Relaxed structures from a DFT study of Zr on Ge's site at the intrinsic stacking fault on (111) in Ge (Fd-3m)

They can include metastable forms, forms that only their symmetry keeps from distorting, and reference structures, such as a clean host or a free molecule. Many lattices were held, and may come from another functional. Learned potentials proposed many of the starting structures, and made any amorphous part.

A periodic cell with the fault and a point defect at one site (191 Ge and 1 Zr atoms), relaxed in r2SCAN:
192
Lattice="12.0491 -6.9566 0 0 13.9131 0 0 0 26.2725" pbc="T T T"
Ge 10.045 -3.483 2.45
Ge 0 0 2.449
Ge 4.011 -0.001 2.449
Ge 8.033 0 2.442
Ge 2.005 3.474 2.45
Ge 10.043 3.484 2.45
Ge 4.016 6.957 2.442
Ge 8.038 6.956 2.45
Ge 2.006 10.441 2.45
Ge 6.032 -3.482 2.452
Ge 6.017 3.474 2.452
Ge 0 6.966 2.452
Ge 8.044 -4.643 3.284
Ge 2.005 -1.156 3.28
Ge 6.024 -1.159 3.259
Ge 10.042 -1.16 3.26
Ge 0.001 2.314 3.28
Ge 4.007 2.313 3.284
Ge 8.034 2.32 3.259
Ge 2.008 5.796 3.26
Ge 6.026 5.797 3.259
Ge 10.045 5.8 3.28
Ge 0.001 9.289 3.284
Ge 4.016 9.277 3.259
Ge 1.997 -1.154 5.746
Ge 6.021 -1.16 5.718
Ge 10.043 -1.163 5.718
Ge 0 2.306 5.746
Ge 8.034 2.321 5.718
Ge 2.006 5.794 5.718
Ge 6.028 5.797 5.718
Ge 10.052 5.803 5.746
Ge 4.015 9.278 5.718
Ge 8.055 -4.651 5.754
Ge 3.994 2.305 5.754
Ge 0 9.301 5.754
Ge 4.013 -2.317 6.539
Ge 8.031 -2.318 6.532
Ge 6.027 1.161 6.532
Ge 10.043 1.157 6.532
Ge 0.001 4.633 6.539
Ge 4.019 4.638 6.532
Ge 8.037 4.64 6.539
Ge 2.008 8.113 6.532
Ge 6.024 8.118 6.532
Ge 10.064 -5.81 6.619
Ge 1.987 1.147 6.619
Ge 0.001 11.62 6.619
Ge 8.031 -2.319 8.984
Ge 6.025 1.159 8.985
Ge 10.04 1.157 8.984
Ge -0.001 4.634 8.997
Ge 4.016 4.638 8.984
Ge 8.033 4.638 8.997
Ge 2.008 8.113 8.984
Ge 6.023 8.116 8.984
Ge 4.014 11.594 8.997
Ge 1.91 1.101 9.104
Ge 10.139 8.057 9.104
Ge -0.001 11.705 9.103
Ge 6.025 -3.479 9.805
Ge 10.033 -3.488 9.795
Ge 4.013 0.01 9.795
Ge 8.033 0 9.809
Ge 2.016 3.468 9.795
Ge 6.024 3.478 9.805
Ge 10.052 3.475 9.795
Ge 0 6.955 9.805
Ge 4.017 6.956 9.809
Ge 8.037 6.966 9.795
Ge 1.998 10.431 9.795
Ge 0.001 -0.002 10.325
Ge 6.025 -3.477 12.282
Ge 9.999 -3.377 12.26
Ge 4.127 -0.015 12.261
Ge 8.035 0.001 12.281
Ge 9.974 3.391 12.261
Ge 6.025 3.478 12.28
Ge 2.051 3.58 12.26
Ge 7.925 6.941 12.261
Ge 0.002 6.954 12.282
Ge 4.019 6.957 12.281
Ge 2.077 10.345 12.26
Ge 9.834 -5.678 13.014
Ge 2.221 1.281 13.015
Ge 0.001 11.353 13.014
Ge 7.995 -2.28 13.123
Ge 10.031 1.108 13.122
Ge 6.077 1.175 13.123
Ge -0.001 4.64 13.115
Ge 8.029 4.634 13.114
Ge 4.056 4.674 13.123
Ge 2.023 8.062 13.123
Ge 5.976 8.133 13.122
Ge 4.02 11.591 13.115
Zr 0.003 0 13.382
Ge 9.973 -5.757 15.516
Ge 2.079 1.199 15.517
Ge 0.002 11.513 15.516
Ge 4.03 -2.326 15.587
Ge 8.033 -2.314 15.593
Ge 6.03 1.159 15.593
Ge 10.039 1.155 15.593
Ge 4.019 4.642 15.593
Ge 8.022 4.632 15.586
Ge 0.002 4.652 15.586
Ge 2.013 8.113 15.593
Ge 6.021 8.115 15.593
Ge 0.002 0 16.328
Ge 6.035 -3.482 16.422
Ge 10.051 -3.466 16.411
Ge 4.025 -0.012 16.411
Ge 8.034 0.001 16.426
Ge 2.003 3.49 16.411
Ge 6.02 3.476 16.422
Ge 10.029 3.479 16.41
Ge 8.028 6.945 16.41
Ge 0.002 6.966 16.422
Ge 4.018 6.957 16.426
Ge 2.025 10.437 16.411
Ge 0.001 0 18.829
Ge 6.025 -3.477 18.878
Ge 10.039 -3.475 18.868
Ge 4.02 0.001 18.868
Ge 8.034 0 18.881
Ge 2.011 3.481 18.868
Ge 6.026 3.479 18.878
Ge 10.041 3.475 18.868
Ge 0.001 6.956 18.878
Ge 4.017 6.957 18.881
Ge 8.03 6.958 18.868
Ge 2.01 10.431 18.868
Ge 8.035 -4.637 19.692
Ge 2.01 -1.159 19.672
Ge 6.027 -1.159 19.697
Ge 10.043 -1.158 19.698
Ge 0.001 2.32 19.672
Ge 4.017 2.319 19.691
Ge 8.034 2.319 19.697
Ge 2.01 5.798 19.698
Ge 6.026 5.797 19.697
Ge 10.042 5.798 19.672
Ge 0.001 9.277 19.692
Ge 4.019 9.276 19.698
Ge 2.002 -1.155 22.142
Ge 0.001 2.312 22.142
Ge 10.048 5.801 22.142
Ge 8.034 -4.638 22.153
Ge 6.024 -1.159 22.158
Ge 10.042 -1.16 22.158
Ge 4.016 2.319 22.153
Ge 8.034 2.32 22.158
Ge 2.008 5.796 22.158
Ge 6.026 5.798 22.158
Ge 0.001 9.277 22.153
Ge 4.016 9.277 22.158
Ge 10.043 -5.797 22.972
Ge 4.012 -2.315 22.973
Ge 8.034 -2.319 22.977
Ge 2.008 1.16 22.972
Ge 6.025 1.161 22.976
Ge 10.043 1.16 22.977
Ge 0.001 4.633 22.973
Ge 4.018 4.637 22.977
Ge 8.039 4.641 22.972
Ge 2.008 8.117 22.977
Ge 6.027 8.118 22.977
Ge 0.001 11.596 22.972
Ge 10.043 -5.798 25.434
Ge 4.015 -2.317 25.438
Ge 8.035 -2.32 25.438
Ge 2.007 1.159 25.434
Ge 6.023 1.159 25.438
Ge 10.042 1.162 25.438
Ge 0 4.636 25.438
Ge 4.015 4.636 25.438
Ge 8.035 4.639 25.438
Ge 2.008 8.118 25.438
Ge 6.027 8.116 25.438
Ge 0 11.597 25.434
Ge 6.027 -3.479 26.26
Ge 10.043 -3.481 26.26
Ge 0.001 0.001 26.259
Ge 4.014 0.001 26.259
Ge 8.034 0.001 26.254
Ge 2.008 3.476 26.26
Ge 6.023 3.478 26.26
Ge 10.044 3.481 26.259
Ge 0.001 6.959 26.26
Ge 4.017 6.957 26.254
Ge 8.037 6.958 26.259
Ge 2.007 10.438 26.26

A periodic cell with the fault and a point defect at one site (191 Ge and 1 Zr atoms), relaxed in r2SCAN:
192
Lattice="12.0491 -6.9566 0 0 13.9131 0 0 0 26.2725" pbc="T T T"
Ge 6.026 -3.479 2.439
Ge 10.046 -3.482 2.445
Ge 0 0 2.446
Ge 4.011 -0.001 2.445
Ge 8.033 0 2.435
Ge 2.005 3.474 2.445
Ge 6.025 3.478 2.439
Ge 10.043 3.484 2.445
Ge 0.001 6.958 2.439
Ge 4.017 6.957 2.435
Ge 8.039 6.955 2.445
Ge 2.008 10.441 2.445
Ge 8.036 -4.638 3.264
Ge 2.003 -1.155 3.28
Ge 6.024 -1.158 3.255
Ge 10.042 -1.16 3.255
Ge 0.001 2.312 3.281
Ge 4.016 2.318 3.263
Ge 8.036 2.32 3.255
Ge 2.009 5.796 3.255
Ge 6.027 5.799 3.255
Ge 10.048 5.801 3.28
Ge 0.001 9.278 3.264
Ge 4.016 9.276 3.255
Ge 8.024 -4.633 5.727
Ge 6.023 -1.16 5.713
Ge 10.042 -1.161 5.713
Ge 4.026 2.324 5.726
Ge 8.034 2.32 5.713
Ge 2.007 5.796 5.713
Ge 6.026 5.797 5.713
Ge 0 9.265 5.727
Ge 4.016 9.277 5.713
Ge 2.003 -1.157 5.756
Ge 0 2.312 5.756
Ge 10.046 5.8 5.756
Ge 4.022 -2.321 6.544
Ge 8.032 -2.31 6.541
Ge 6.033 1.157 6.541
Ge 10.036 1.154 6.541
Ge 0.001 4.643 6.545
Ge 4.019 4.646 6.541
Ge 8.029 4.635 6.544
Ge 2.016 8.111 6.541
Ge 6.018 8.114 6.541
Ge 10.019 -5.784 6.605
Ge 2.032 1.173 6.605
Ge 0.001 11.569 6.605
Zr 0.001 0 8.892
Ge 7.991 -2.277 8.994
Ge 10.028 1.103 8.994
Ge 6.081 1.175 8.994
Ge -0.001 4.641 8.997
Ge 8.028 4.634 8.997
Ge 4.059 4.678 8.994
Ge 2.024 8.058 8.994
Ge 5.97 8.133 8.994
Ge 4.019 11.591 8.997
Ge 9.835 -5.678 9.128
Ge 2.217 1.279 9.128
Ge 0 11.356 9.128
Ge 6.023 -3.477 9.829
Ge 9.993 -3.371 9.847
Ge 4.134 -0.014 9.847
Ge 8.034 0 9.836
Ge 9.971 3.384 9.847
Ge 6.026 3.479 9.829
Ge 2.056 3.586 9.847
Ge 7.917 6.943 9.847
Ge 0.001 6.953 9.829
Ge 4.018 6.956 9.836
Ge 2.078 10.339 9.847
Ge 0.001 -0.001 11.842
Ge 6.024 -3.478 12.303
Ge 10.033 -3.482 12.312
Ge 4.019 0.009 12.312
Ge 8.033 0 12.308
Ge 2.017 3.475 12.312
Ge 6.026 3.478 12.304
Ge 10.048 3.472 12.312
Ge 0.001 6.955 12.304
Ge 4.017 6.956 12.308
Ge 8.032 6.965 12.312
Ge 2.002 10.428 12.312
Ge 1.925 1.111 13.018
Ge 10.123 8.067 13.019
Ge -0.001 11.688 13.019
Ge 8.028 -2.32 13.133
Ge 6.026 1.162 13.133
Ge 10.043 1.155 13.133
Ge -0.001 4.635 13.118
Ge 4.02 4.636 13.133
Ge 8.033 4.637 13.118
Ge 2.005 8.112 13.133
Ge 6.023 8.118 13.132
Ge 4.015 11.594 13.118
Ge 10.062 -5.809 15.522
Ge 1.988 1.147 15.521
Ge 0.001 11.618 15.522
Ge 4.019 -2.32 15.593
Ge 8.033 -2.32 15.604
Ge 6.025 1.16 15.604
Ge 10.043 1.159 15.604
Ge 0.001 4.64 15.593
Ge 4.018 4.637 15.604
Ge 8.032 4.637 15.593
Ge 2.008 8.116 15.604
Ge 6.026 8.117 15.604
Ge 6.025 -3.477 16.422
Ge 10.046 -3.496 16.392
Ge 0.001 0 16.399
Ge 4 0.007 16.392
Ge 8.034 0 16.424
Ge 2.006 3.46 16.392
Ge 6.028 3.479 16.422
Ge 10.056 3.491 16.392
Ge 0.002 6.956 16.422
Ge 4.018 6.957 16.424
Ge 8.052 6.963 16.392
Ge 1.996 10.447 16.392
Ge 6.024 -3.478 18.876
Ge 10.043 -3.488 18.856
Ge 0 0 18.859
Ge 4.008 0.003 18.856
Ge 8.033 0 18.878
Ge 2.007 3.469 18.856
Ge 6.026 3.479 18.877
Ge 10.049 3.484 18.856
Ge 0 6.955 18.877
Ge 4.017 6.957 18.878
Ge 8.042 6.96 18.856
Ge 2.001 10.441 18.856
Ge 8.036 -4.639 19.687
Ge 2.006 -1.157 19.685
Ge 6.018 -1.155 19.685
Ge 10.042 -1.167 19.686
Ge 0.001 2.315 19.685
Ge 4.015 2.318 19.687
Ge 8.04 2.323 19.686
Ge 2.009 5.789 19.685
Ge 6.032 5.801 19.686
Ge 10.045 5.799 19.685
Ge 0.001 9.278 19.687
Ge 4.01 9.28 19.686
Ge 8.035 -4.638 22.148
Ge 2.008 -1.159 22.147
Ge 6.022 -1.158 22.148
Ge 10.042 -1.163 22.148
Ge 0.001 2.318 22.147
Ge 4.016 2.318 22.149
Ge 8.036 2.321 22.148
Ge 2.008 5.794 22.148
Ge 6.028 5.799 22.148
Ge 10.042 5.798 22.147
Ge 0 9.277 22.149
Ge 4.014 9.278 22.148
Ge 10.043 -5.797 22.97
Ge 4.016 -2.317 22.971
Ge 8.033 -2.319 22.968
Ge 2.008 1.159 22.97
Ge 6.026 1.161 22.968
Ge 10.043 1.159 22.968
Ge 0.001 4.636 22.971
Ge 4.019 4.638 22.968
Ge 8.036 4.639 22.971
Ge 2.008 8.116 22.968
Ge 6.025 8.118 22.968
Ge 0.001 11.596 22.97
Ge 10.043 -5.797 25.431
Ge 4.016 -2.318 25.432
Ge 8.035 -2.32 25.43
Ge 2.008 1.159 25.431
Ge 6.023 1.159 25.43
Ge 10.042 1.161 25.43
Ge 0.001 4.637 25.432
Ge 4.016 4.637 25.43
Ge 8.034 4.638 25.432
Ge 2.008 8.118 25.43
Ge 6.027 8.116 25.43
Ge 0 11.596 25.431
Ge 8.034 0 26.248
Ge 4.017 6.957 26.248
Ge 6.026 -3.478 26.251
Ge 10.044 -3.48 26.254
Ge 0.001 0.001 26.255
Ge 4.015 0 26.254
Ge 2.007 3.477 26.254
Ge 6.025 3.478 26.251
Ge 10.043 3.481 26.254
Ge 0.001 6.958 26.251
Ge 8.037 6.957 26.254
Ge 2.009 10.438 26.254

A periodic cell with the fault and a point defect at one site (191 Ge and 1 Zr atoms), relaxed in r2SCAN:
192
Lattice="12.0491 -6.9566 0 0 13.9131 0 0 0 26.2725" pbc="T T T"
Zr 11.279 6.512 0.303
Ge 6.041 -3.466 2.44
Ge 10.052 -3.464 2.444
Ge 4.045 0.003 2.435
Ge 8.053 0.02 2.44
Ge 2.025 3.503 2.435
Ge 6.032 3.482 2.438
Ge 10.076 3.506 2.424
Ge 0.02 6.965 2.441
Ge 4.045 6.965 2.44
Ge 8.075 6.973 2.424
Ge 2.025 10.438 2.444
Ge 0.204 0.118 2.618
Ge 6.059 5.803 3.25
Ge 8.05 -4.625 3.261
Ge 6.052 -1.145 3.262
Ge 10.06 -1.144 3.262
Ge 4.023 2.323 3.262
Ge 8.055 2.344 3.25
Ge 2.036 5.815 3.262
Ge 10.121 5.843 3.253
Ge 0.02 9.284 3.261
Ge 4.039 9.285 3.262
Ge 2.108 -1.185 3.356
Ge 0.028 2.419 3.355
Ge 8.046 -4.628 5.722
Ge 6.044 -1.151 5.723
Ge 10.055 -1.146 5.726
Ge 4.033 2.328 5.721
Ge 8.052 2.333 5.713
Ge 2.026 5.81 5.724
Ge 6.047 5.807 5.713
Ge 10.071 5.815 5.722
Ge 0.015 9.282 5.723
Ge 4.035 9.282 5.726
Ge 2.056 -1.171 5.792
Ge 0.014 2.367 5.791
Ge 10.054 -5.78 6.549
Ge 8.05 -2.309 6.542
Ge 6.043 1.17 6.536
Ge 10.054 1.172 6.542
Ge 4.036 4.648 6.536
Ge 8.055 4.65 6.533
Ge 2.025 8.127 6.543
Ge 6.042 8.121 6.542
Ge 0.021 11.598 6.549
Ge 4.061 -2.325 6.579
Ge 2.028 1.172 6.552
Ge 0.017 4.68 6.579
Ge 10.044 -5.796 9.005
Ge 4.038 -2.322 9.026
Ge 8.041 -2.316 9
Ge 2.018 1.166 9.006
Ge 6.034 1.165 8.994
Ge 10.046 1.166 9.001
Ge 4.026 4.644 8.994
Ge 8.043 4.644 8.994
Ge 0.008 4.659 9.025
Ge 2.015 8.122 9.001
Ge 6.033 8.118 9
Ge 0.002 11.597 9.005
Ge 6.043 -3.482 9.836
Ge 10.048 -3.474 9.822
Ge 0.007 0.005 9.823
Ge 4.028 0.006 9.823
Ge 8.039 0.004 9.821
Ge 2.019 3.486 9.823
Ge 6.033 3.483 9.816
Ge 10.044 3.483 9.827
Ge 0.006 6.975 9.837
Ge 4.023 6.961 9.821
Ge 8.038 6.957 9.826
Ge 2.015 10.44 9.823
Ge 10.037 -3.481 12.297
Ge 4.017 0.002 12.297
Ge 8.03 -0.001 12.297
Ge 12.046 0.005 12.307
Ge 2.01 3.478 12.297
Ge 6.022 3.478 12.293
Ge 10.035 3.478 12.302
Ge 4.014 6.956 12.297
Ge 8.029 6.952 12.302
Ge 12.046 6.956 12.299
Ge 2.004 10.434 12.297
Ge 6.027 10.431 12.307
Ge 8.031 -2.319 13.126
Ge 12.046 -2.323 13.116
Ge 2.005 1.158 13.121
Ge 6.022 1.16 13.123
Ge 10.034 1.159 13.127
Ge 4.015 4.636 13.123
Ge 8.024 4.633 13.129
Ge 12.043 4.635 13.124
Ge 2.007 8.116 13.126
Ge 6.02 8.111 13.127
Ge 10.035 8.113 13.124
Ge 4.011 11.594 13.116
Ge 8.02 -2.323 15.6
Ge 12.037 -2.334 15.588
Ge 1.996 1.153 15.596
Ge 6.014 1.155 15.599
Ge 10.027 1.152 15.601
Ge 4.006 4.631 15.599
Ge 8.013 4.627 15.606
Ge 12.034 4.63 15.6
Ge 1.998 8.109 15.6
Ge 6.01 8.109 15.601
Ge 10.026 8.108 15.6
Ge 3.997 11.593 15.588
Ge 10.028 -3.485 16.418
Ge 4.005 -0.004 16.416
Ge 8.02 -0.005 16.423
Ge 12.037 -0.018 16.404
Ge 1.999 3.472 16.416
Ge 6.004 3.467 16.437
Ge 10.024 3.471 16.422
Ge 4.004 6.949 16.423
Ge 8.017 6.947 16.422
Ge 12.036 6.95 16.419
Ge 1.996 10.429 16.418
Ge 6.003 10.435 16.404
Ge 10.018 -3.491 18.874
Ge 3.996 -0.007 18.871
Ge 8.011 -0.01 18.88
Ge 12.03 -0.034 18.854
Ge 1.991 3.466 18.871
Ge 5.986 3.457 18.901
Ge 10.015 3.464 18.877
Ge 3.996 6.944 18.88
Ge 8.006 6.942 18.877
Ge 12.031 6.947 18.874
Ge 1.985 10.422 18.874
Ge 5.985 10.436 18.854
Ge 12.034 -4.645 19.686
Ge 6.001 -1.166 19.695
Ge 10.02 -1.173 19.693
Ge 3.972 2.294 19.733
Ge 8.005 2.306 19.703
Ge 12.026 2.281 19.654
Ge 1.99 5.781 19.695
Ge 5.999 5.781 19.703
Ge 10.021 5.786 19.69
Ge 3.993 9.265 19.694
Ge 7.988 9.275 19.654
Ge 1.993 12.745 19.686
Ge 12.042 -4.651 22.141
Ge 12.022 2.253 22.098
Ge 10.018 5.785 22.15
Ge 7.962 9.285 22.099
Ge 1.992 12.756 22.141
Ge 5.994 -1.165 22.156
Ge 10.018 -1.176 22.155
Ge 3.93 2.269 22.208
Ge 7.993 2.302 22.164
Ge 1.988 5.774 22.156
Ge 5.991 5.77 22.164
Ge 3.99 9.265 22.155
Ge 12.045 4.57 22.856
Ge 9.98 8.146 22.857
Ge 8.004 -2.324 22.966
Ge 12.026 -2.334 22.977
Ge 5.976 1.15 22.989
Ge 10.009 1.145 22.967
Ge 3.984 4.601 22.989
Ge 8.013 4.626 22.969
Ge 1.989 8.094 22.967
Ge 5.996 8.096 22.967
Ge 3.99 11.583 22.976
Ge 1.919 1.109 23.109
Ge 10.006 -5.583 25.271
Ge 0.171 11.458 25.271
Ge 4.021 -2.313 25.439
Ge 7.986 -2.266 25.429
Ge 5.923 1.155 25.449
Ge 10.019 1.154 25.429
Ge 0.007 4.639 25.439
Ge 3.963 4.553 25.449
Ge 8.038 4.64 25.429
Ge 2.031 8.05 25.429
Ge 6.008 8.1 25.429
Ge 1.595 0.923 25.604
Ge 1.94 3.336 26.25
Ge 10.09 3.492 26.216
Ge 8.068 6.992 26.216
Ge 9.998 -3.365 26.252
Ge 3.857 0.012 26.25
Ge 7.966 0.039 26.254
Ge 12.043 -0.001 26.254
Ge 6.012 3.471 26.253
Ge 4.017 6.88 26.254
Ge 2.084 10.341 26.253
Ge 6.02 10.43 26.253

A periodic cell with the fault and a point defect at one site (191 Ge and 1 Zr atoms), relaxed in r2SCAN:
192
Lattice="12.0491 -6.9566 0 0 13.9131 0 0 0 26.2725" pbc="T T T"
Ge 6.02 -3.476 2.433
Ge 10.042 -3.481 2.438
Ge 0.002 -0.003 2.44
Ge 4.019 -0.002 2.436
Ge 8.035 -0.002 2.443
Ge 2.011 3.475 2.436
Ge 6.034 3.479 2.431
Ge 10.044 3.476 2.437
Ge 0.003 6.946 2.432
Ge 4.019 6.954 2.442
Ge 8.035 6.955 2.438
Ge 2.011 10.432 2.436
Ge 8.028 -4.635 3.244
Ge 4.027 2.321 3.242
Ge 0.004 9.265 3.243
Ge 2.012 -1.162 3.257
Ge 6.026 -1.16 3.259
Ge 10.044 -1.163 3.259
Ge 0.003 2.318 3.256
Ge 8.038 2.318 3.258
Ge 2.011 5.792 3.258
Ge 6.029 5.796 3.258
Ge 10.043 5.794 3.257
Ge 4.018 9.274 3.258
Ge 8.021 -4.631 5.698
Ge 2.01 -1.162 5.715
Ge 6.023 -1.159 5.718
Ge 10.042 -1.165 5.718
Ge 0.001 2.318 5.715
Ge 4.031 2.325 5.697
Ge 8.037 2.318 5.718
Ge 2.01 5.792 5.717
Ge 6.029 5.797 5.718
Ge 10.042 5.795 5.715
Ge 0.002 9.258 5.697
Ge 4.015 9.276 5.718
Ge 10.025 -5.788 6.508
Ge 4.017 -2.319 6.541
Ge 8.031 -2.319 6.533
Ge 2.027 1.168 6.506
Ge 6.029 1.161 6.533
Ge 10.045 1.155 6.532
Ge 0.002 4.634 6.54
Ge 4.022 4.637 6.532
Ge 8.037 4.637 6.54
Ge 2.009 8.111 6.533
Ge 6.024 8.117 6.533
Ge 0.002 11.573 6.507
Ge 4.016 -2.319 9
Ge 8.03 -2.321 8.991
Ge 2.025 1.168 8.956
Ge 6.026 1.161 8.991
Ge 10.042 1.155 8.99
Ge 0 4.635 9
Ge 4.019 4.636 8.99
Ge 8.034 4.637 9
Ge 2.006 8.112 8.991
Ge 6.023 8.117 8.991
Ge 10.023 8.125 8.958
Ge 0 11.571 8.957
Ge 0 13.911 9.701
Ge 6.024 -3.479 9.82
Ge 10.036 -3.48 9.816
Ge 4.02 0.005 9.815
Ge 8.033 -0.001 9.812
Ge 2.015 3.477 9.814
Ge 6.026 3.479 9.819
Ge 10.045 3.471 9.815
Ge 0 6.954 9.82
Ge 4.017 6.956 9.811
Ge 8.031 6.96 9.815
Ge 2.006 10.428 9.816
Ge 6.022 -3.476 12.297
Ge 10.009 -3.435 12.294
Zr 0.003 0.003 12.324
Ge 4.072 0.006 12.294
Ge 8.035 0 12.284
Ge 10.021 3.429 12.294
Ge 2.042 3.522 12.293
Ge 6.029 3.48 12.296
Ge 0.002 6.951 12.296
Ge 4.018 6.957 12.284
Ge 7.981 6.961 12.293
Ge 2.031 10.384 12.294
Ge 4.014 -2.318 13.125
Ge 8.009 -2.291 13.126
Ge 10.033 1.124 13.125
Ge 6.061 1.167 13.125
Ge 0 4.633 13.124
Ge 8.036 4.637 13.124
Ge 4.042 4.664 13.124
Ge 2.021 8.08 13.125
Ge 5.992 8.124 13.125
Ge 9.896 -5.714 13.178
Ge 2.159 1.245 13.177
Ge 0.001 11.427 13.176
Ge 10.003 -5.775 15.63
Ge 4.019 -2.319 15.604
Ge 8.032 -2.315 15.602
Ge 2.051 1.182 15.629
Ge 6.033 1.16 15.601
Ge 10.042 1.152 15.601
Ge 0.003 4.636 15.603
Ge 4.023 4.642 15.6
Ge 8.037 4.637 15.603
Ge 2.013 8.11 15.601
Ge 6.021 8.117 15.601
Ge 0.003 11.547 15.629
Ge 6.028 -3.478 16.426
Ge 10.041 -3.461 16.442
Ge 0.003 0 16.38
Ge 4.037 -0.006 16.442
Ge 8.036 0 16.428
Ge 2.015 3.495 16.442
Ge 6.029 3.478 16.424
Ge 10.031 3.466 16.442
Ge 0.004 6.955 16.425
Ge 4.02 6.956 16.427
Ge 8.019 6.95 16.442
Ge 2.025 10.423 16.442
Ge 6.028 -3.48 18.884
Ge 10.043 -3.472 18.894
Ge 0.003 -0.002 18.851
Ge 4.027 -0.006 18.894
Ge 8.036 -0.002 18.885
Ge 2.011 3.485 18.893
Ge 6.027 3.475 18.882
Ge 10.037 3.472 18.894
Ge 0.003 6.956 18.883
Ge 4.02 6.955 18.884
Ge 8.028 6.951 18.894
Ge 2.018 10.429 18.893
Ge 8.036 -4.639 19.703
Ge 2.007 -1.158 19.693
Ge 6.034 -1.164 19.708
Ge 10.045 -1.155 19.708
Ge 0.003 2.313 19.693
Ge 4.02 2.318 19.701
Ge 8.031 2.315 19.707
Ge 2.012 5.802 19.707
Ge 6.023 5.792 19.707
Ge 10.049 5.798 19.693
Ge 0.004 9.274 19.702
Ge 4.025 9.271 19.707
Ge 8.036 -4.64 22.161
Ge 2.009 -1.161 22.153
Ge 6.031 -1.163 22.164
Ge 10.044 -1.159 22.164
Ge 0.003 2.313 22.153
Ge 4.02 2.316 22.16
Ge 8.034 2.315 22.164
Ge 2.012 5.797 22.163
Ge 6.026 5.793 22.163
Ge 10.047 5.797 22.153
Ge 0.004 9.273 22.161
Ge 4.022 9.271 22.164
Ge 10.045 -5.799 22.976
Ge 4.018 -2.32 22.972
Ge 8.039 -2.321 22.982
Ge 2.011 1.157 22.975
Ge 6.028 1.157 22.981
Ge 10.045 1.159 22.981
Ge 0.004 4.633 22.972
Ge 4.019 4.635 22.98
Ge 8.039 4.637 22.972
Ge 2.013 8.115 22.98
Ge 6.03 8.112 22.981
Ge 0.004 11.593 22.975
Ge 10.044 -5.8 25.435
Ge 4.017 -2.32 25.43
Ge 8.036 -2.321 25.438
Ge 2.011 1.156 25.433
Ge 6.029 1.157 25.437
Ge 10.044 1.157 25.438
Ge 0.003 4.631 25.43
Ge 4.02 4.635 25.437
Ge 8.039 4.637 25.429
Ge 2.012 8.113 25.437
Ge 6.027 8.114 25.438
Ge 0.004 11.592 25.434
Ge 6.024 -3.478 26.249
Ge 6.033 3.479 26.247
Ge 0.004 6.949 26.248
Ge 10.045 -3.481 26.253
Ge 0.004 -0.002 26.254
Ge 4.02 -0.002 26.252
Ge 8.037 -0.002 26.256
Ge 2.011 3.475 26.251
Ge 10.045 3.477 26.252
Ge 4.02 6.954 26.255
Ge 8.037 6.954 26.253
Ge 2.012 10.432 26.252
